Relaxed structures: P21/m HfTe3(001) on Fm-3m HfN(100)

4 cells of HfTe3(001) on 9 of HfN(100), with [120] along [011]; the film is strained by +2.9% and −3.9% in the plane and +0.3% along its normal. The learned potential PET-MAD placed the film on the substrate, for up to three pairs of terminations. DFT then relaxed up to 6 Å on each side of the interface, with the rest of the substrate held and the rest of the film rigid, and the same atoms of each slab alone.

The interface (70 Hf, 54 N and 48 Te atoms), relaxed in r2SCAN+rVV10:
172
Lattice="-9.5759 0 0 -3.192 -9.5759 0 0 0 44.8" pbc="T T F"
N -9.569 -6.384 6.814
N -6.377 -6.384 6.814
N -3.185 -6.384 6.814
N -9.569 -3.192 6.814
N -6.377 -3.192 6.814
N -3.185 -3.192 6.814
N -9.569 0 6.814
N -6.377 0 6.814
N -3.185 0 6.814
Hf -11.167 -7.98 7.015
Hf -7.975 -7.98 7.015
Hf -4.783 -7.98 7.015
Hf -11.167 -4.788 7.015
Hf -7.975 -4.788 7.015
Hf -4.783 -4.788 7.015
Hf -7.975 -1.596 7.015
Hf -4.783 -1.596 7.015
Hf -1.591 -1.596 7.015
N -11.168 -7.981 9.153
N -7.976 -7.981 9.153
N -4.784 -7.981 9.153
Hf -9.574 -6.385 9.175
Hf -6.382 -6.385 9.175
Hf -3.19 -6.385 9.175
N -11.168 -4.789 9.153
N -7.976 -4.789 9.153
N -4.784 -4.789 9.153
Hf -9.574 -3.193 9.175
Hf -6.382 -3.193 9.175
Hf -3.19 -3.193 9.175
N -7.976 -1.597 9.153
N -4.784 -1.597 9.153
N -1.592 -1.597 9.153
Hf -9.574 -0.001 9.175
Hf -6.382 -0.001 9.175
Hf -3.19 -0.001 9.175
Hf -11.172 -7.98 11.427
Hf -7.98 -7.98 11.427
Hf -4.788 -7.98 11.427
N -9.576 -6.384 11.427
N -6.384 -6.384 11.427
N -3.192 -6.384 11.427
Hf -7.98 -4.788 11.427
Hf -4.788 -4.788 11.427
Hf -1.596 -4.788 11.427
N -9.576 -3.192 11.427
N -6.384 -3.192 11.427
N -3.192 -3.192 11.427
Hf -7.98 -1.596 11.427
Hf -4.788 -1.596 11.427
Hf -1.596 -1.596 11.427
N -6.384 0 11.427
N -3.192 0 11.427
N 0 0 11.427
N -11.172 -7.98 13.618
N -7.98 -7.977 13.618
N -4.788 -7.983 13.618
N -7.981 -4.788 13.619
N -4.787 -4.786 13.621
N -1.597 -4.79 13.625
N -7.979 -1.594 13.625
N -4.79 -1.598 13.621
N -1.595 -1.596 13.619
Hf -9.578 -9.575 13.724
Hf -6.384 -9.574 13.72
Hf -9.577 -6.379 13.737
Hf -6.385 -6.387 13.72
Hf -3.19 -6.386 13.724
Hf -9.576 -3.192 13.723
Hf -6.388 -3.188 13.732
Hf -3.189 -3.197 13.733
Hf -9.576 -0.005 13.737
Hf -11.173 -7.98 15.889
Hf -7.98 -7.992 15.893
Hf -4.789 -7.967 15.893
Hf -7.977 -4.772 15.896
Hf -4.795 -4.795 15.899
Hf -1.59 -4.769 15.905
Hf -7.988 -1.615 15.905
Hf -4.782 -1.589 15.899
Hf -1.6 -1.612 15.896
N -9.574 -6.381 16.04
N -6.392 -6.383 16.012
N -3.186 -6.378 16.034
N -6.378 -3.188 16.038
N -3.2 -3.196 16.038
N -6.391 -0.006 16.032
N -3.185 -0.001 16.012
N -0.003 -0.003 16.04
N -9.577 -3.192 16.083
N -11.172 -7.98 18.105
N -7.996 -7.998 18.137
N -4.774 -7.962 18.138
N -7.953 -4.791 18.112
N -4.822 -4.802 18.127
N -4.757 -1.581 18.127
N -1.623 -1.593 18.112
Hf -9.592 -9.564 18.222
Hf -9.578 -6.372 18.153
Hf -6.39 -6.385 18.186
Hf -3.178 -6.396 18.226
N -11.165 -4.779 18.171
Hf -6.384 -3.167 18.196
Hf -3.193 -3.217 18.196
N -7.988 -1.607 18.17
Hf -9.576 -0.012 18.152
Hf -3.187 0 18.186
Hf -9.577 -3.192 18.358
Te -5.691 -9.263 21.132
Te -10.35 -9.193 21.142
Te -2.417 -6.792 21.143
Te -7.075 -6.718 21.133
Te -8.845 -4.428 21.193
Te -3.834 -4.282 21.184
Te -5.742 -2.129 21.185
Te -0.736 -1.983 21.192
Hf -8.002 -9.213 22.924
Hf -4.766 -6.772 22.925
Hf -1.574 -4.387 22.973
Hf -8.005 -2.024 22.972
Te -3.195 -9.183 24.019
Te -9.571 -6.804 24.02
Te -6.38 -4.41 24.041
Te -3.193 -2.001 24.04
Te -6.385 -7.993 24.996
Te -3.195 -5.602 25.032
Te -6.383 -0.808 25.031
Te -9.577 -3.204 25.064
Hf -11.17 -7.993 26.218
Hf -7.978 -5.599 26.218
Hf -4.786 -3.205 26.218
Hf -1.594 -0.811 26.218
Te -4.016 -8.048 27.855
Te -8.764 -7.919 27.901
Te -10.4 -5.654 27.855
Te -5.572 -5.525 27.901
Te -7.208 -3.26 27.855
Te -2.38 -3.131 27.901
Te -4.016 -0.866 27.855
Te -8.764 -0.737 27.901
Te -6.429 -8.022 31.262
Te -11.187 -7.897 31.32
Te -3.237 -5.628 31.262
Te -7.995 -5.503 31.32
Te -9.621 -3.234 31.262
Te -4.803 -3.109 31.32
Te -6.429 -0.84 31.262
Te -1.612 -0.715 31.32
Hf -4.032 -7.949 32.954
Hf -10.416 -5.555 32.954
Hf -7.224 -3.161 32.954
Hf -4.032 -0.767 32.954
Te -8.807 -7.947 34.141
Te -5.615 -5.553 34.141
Te -2.423 -3.159 34.141
Te -8.807 -0.765 34.141
Te -5.625 -9.142 35.123
Te -2.433 -6.748 35.123
Te -8.817 -4.354 35.123
Te -5.625 -1.96 35.123
Hf -10.407 -9.138 36.323
Hf -7.215 -6.744 36.323
Hf -4.023 -4.35 36.323
Hf -0.831 -1.956 36.323
Te -3.254 -9.185 37.963
Te -7.993 -9.087 37.986
Te -9.637 -6.791 37.963
Te -4.801 -6.694 37.986
Te -6.446 -4.397 37.963
Te -1.609 -4.3 37.986
Te -3.254 -2.003 37.963
Te -7.993 -1.906 37.986

The strained slab of P21/m HfTe3(001) alone (16 Hf and 48 Te atoms), relaxed in r2SCAN+rVV10:
64
Lattice="-9.5759 0 0 -3.192 -9.5759 0 0 0 30.24" pbc="T T F"
Te -10.405 -9.281 6.729
Te -7.214 -6.887 6.728
Te -4.021 -4.494 6.728
Te -0.83 -2.099 6.728
Te -5.544 -9.122 6.756
Te -2.352 -6.728 6.756
Te -8.736 -4.334 6.756
Te -5.544 -1.94 6.756
Hf -7.98 -9.194 8.38
Hf -4.789 -6.8 8.38
Hf -1.596 -4.406 8.38
Hf -7.981 -2.012 8.38
Te -3.189 -9.196 9.562
Te -9.574 -6.802 9.562
Te -6.382 -4.408 9.562
Te -3.19 -2.014 9.562
Te -6.387 -7.994 10.585
Te -3.195 -5.6 10.584
Te -9.579 -3.206 10.585
Te -6.387 -0.812 10.584
Hf -11.172 -7.996 11.745
Hf -7.98 -5.602 11.745
Hf -4.788 -3.208 11.745
Hf -1.596 -0.814 11.745
Te -4.018 -8.051 13.383
Te -8.766 -7.922 13.428
Te -10.402 -5.657 13.383
Te -5.574 -5.528 13.428
Te -7.21 -3.263 13.383
Te -2.382 -3.134 13.428
Te -4.018 -0.869 13.383
Te -8.766 -0.74 13.428
Te -6.431 -8.025 16.79
Te -11.189 -7.9 16.848
Te -3.239 -5.631 16.79
Te -7.997 -5.506 16.848
Te -9.623 -3.237 16.79
Te -4.806 -3.112 16.848
Te -6.431 -0.843 16.79
Te -1.614 -0.718 16.848
Hf -4.034 -7.953 18.481
Hf -10.418 -5.559 18.481
Hf -7.226 -3.165 18.481
Hf -4.034 -0.771 18.481
Te -8.809 -7.951 19.669
Te -5.617 -5.557 19.669
Te -2.425 -3.163 19.669
Te -8.809 -0.769 19.669
Te -5.627 -9.146 20.651
Te -2.435 -6.752 20.651
Te -8.819 -4.358 20.651
Te -5.627 -1.964 20.651
Hf -10.409 -9.142 21.85
Hf -7.217 -6.748 21.85
Hf -4.025 -4.354 21.85
Hf -0.833 -1.96 21.85
Te -3.256 -9.188 23.49
Te -7.995 -9.091 23.514
Te -9.639 -6.794 23.49
Te -4.803 -6.697 23.514
Te -6.448 -4.4 23.49
Te -1.611 -4.303 23.514
Te -3.256 -2.006 23.49
Te -7.995 -1.909 23.514
